Relaxed surfaces of Zn2Si5O12 (P212121)

Miller indices refer to the conventional cell with roughly a = 30.5 Å, b = 6.7 Å, c = 5.0 Å. A slab's termination, or an adsorbate's site, needn't be the most stable one. Unless it was free, the lattice is the bulk crystal's, which may come from another functional.

A (100) slab (48 O, 20 Si and 8 Zn atoms), relaxed in r2SCAN:
76
Lattice="5.0059 0 0 0 6.7666 0 0 0 42.2164" pbc="T T F"
O 4.767 2.99 7.011
O 4.772 0.255 7.268
Zn 2.986 3.307 7.355
O 1.995 1.655 7.461
Zn 2.971 0.005 7.57
Si 0.363 1.671 7.705
O 2.397 5.016 8.094
O 0.139 1.825 9.357
Si 2.213 4.744 9.69
O 3.207 3.499 10.033
O 0.698 4.342 10.055
Si 4.752 3.058 10.305
O 2.62 6.075 10.514
O 4.883 2.622 11.854
Si 2.77 6.44 12.089
O 4.298 0.091 12.376
O 1.79 0.896 12.465
Si 0.259 1.329 12.736
O 2.413 5.123 12.956
O 0.085 1.724 14.293
Si 2.227 4.707 14.507
O 0.695 4.268 14.74
O 3.203 3.476 14.879
Si 4.734 3.047 15.152
O 2.554 5.994 15.422
O 4.933 2.7 16.719
Si 2.754 6.433 16.959
O 4.281 0.15 17.152
O 1.766 0.892 17.321
Si 0.245 1.375 17.589
O 2.498 5.152 17.924
O 0 1.667 19.163
Si 2.119 5.068 19.509
O 0.502 5.056 19.706
Zn 4.643 3.338 20.105
Zn 4.631 6.756 20.147
O 2.728 3.735 20.21
O 2.716 6.402 20.235
O 0.213 0.365 21.982
O 0.225 3.031 22.006
Zn 2.128 0.011 22.07
Zn 2.14 3.428 22.111
O 3.005 1.711 22.51
Si 4.622 1.699 22.708
O 2.503 5.099 23.054
O 5.001 1.615 24.292
Si 2.747 5.392 24.627
O 4.269 5.874 24.895
O 1.778 6.616 25.064
Si 0.251 0.333 25.257
O 2.43 4.067 25.497
O 0.051 0.772 26.794
Si 2.231 3.72 27.065
O 0.7 3.29 27.337
O 3.198 2.498 27.476
Si 4.73 2.06 27.71
O 2.588 5.043 27.923
O 4.916 1.644 29.26
Si 2.762 5.438 29.48
O 4.293 5.87 29.751
O 1.795 6.676 29.84
Si 0.267 0.327 30.127
O 2.38 4.144 30.363
O 0.117 0.691 31.703
Si 2.249 3.709 31.912
O 3.201 2.424 32.161
O 0.704 3.268 32.183
Si 4.716 2.023 32.526
O 2.642 4.942 32.859
O 4.9 1.751 34.123
Si 2.866 5.096 34.511
Zn 0.468 6.761 34.646
O 4.498 5.111 34.755
Zn 0.483 3.459 34.862
O 2.269 6.511 34.948
O 2.264 3.777 35.205
